Relaxed point defects in CdIn2Se4 (Fd-3m)

Each is one defect in a periodic cell, named by the atoms that it adds and removes. Nearby atoms may have rearranged, and its site needn't be the most stable one. Unless it was free, the lattice is the bulk crystal's, which may come from another functional.

One In vacancy (Cd10In19Se40, net moment 1 μB), relaxed in r2SCAN+rVV10:
69
Lattice="-11.3842 0 0 5.6921 11.3842 5.6921 -5.6921 5.6921 -11.3842" pbc="T T T"
Cd -15.674 7.249 -9.824
Se -8.539 8.278 -8.752
Se -11.269 5.722 -8.658
In -8.477 5.583 -8.641
Se -5.732 5.517 -8.476
In -11.256 8.437 -8.514
Se -14.03 8.729 -8.361
Se -11.03 11.21 -8.237
In -3.126 11.393 -8.243
Cd -12.874 4.255 -7.128
Cd -7.358 9.922 -7.059
Se -9.675 11.056 -6.303
Se -5.763 2.963 -5.872
Se -8.393 5.59 -5.866
In -5.66 5.736 -5.758
Se -11.369 8.623 -5.807
Se -5.959 14.308 -5.774
Se -2.563 11.382 -5.68
In -8.718 14.598 -5.672
Se -2.91 5.909 -5.607
Se -5.622 8.511 -5.608
In -2.809 8.726 -5.601
Se -11.261 14.035 -5.644
Cd -4.377 12.704 -4.36
Cd -9.904 7.07 -4.296
Se 0.163 11.382 -3.104
Se -8.602 2.814 -2.996
Se -5.58 5.804 -2.983
Se -8.638 14.041 -2.99
In -0.03 14.081 -2.952
In -11.344 2.886 -2.89
In -2.821 5.754 -2.866
In -5.727 8.535 -2.859
Se -2.947 8.495 -2.895
Se -2.715 3 -2.782
Se -5.95 11.27 -2.752
Se -2.77 14.257 -2.808
Se -11.443 5.613 -2.729
Se -8.456 8.612 -2.677
In -8.704 11.357 -2.426
Cd -7.106 4.318 -1.401
Cd -1.263 10.02 -1.418
Se -8.425 0.135 -0.098
In -2.841 2.83 -0.065
Se -0.08 2.947 -0.126
Se -2.703 5.592 -0.137
Se -5.769 8.618 -0.077
In -2.816 14.254 -0.06
In -5.69 0.008 0.003
Se -2.962 0.065 0.012
In 0.032 5.664 0.024
In -5.64 11.38 -0.006
Se -5.571 2.771 0.114
In -8.498 8.427 0.103
Se -2.912 11.505 0.056
Se -5.581 14.135 0.064
Se 0.135 8.405 0.155
Se -8.401 11.222 0.164
Se -8.582 5.729 0.302
Cd -4.146 7.148 1.404
Cd 1.363 12.898 1.453
Se -5.547 11.528 2.731
Se -0.074 5.781 2.806
Se 2.751 8.396 2.844
In -2.816 11.471 2.802
In -0.025 8.55 2.888
Se -2.752 8.729 2.974
Se -0.098 11.303 2.959
Cd 4.403 9.964 4.312
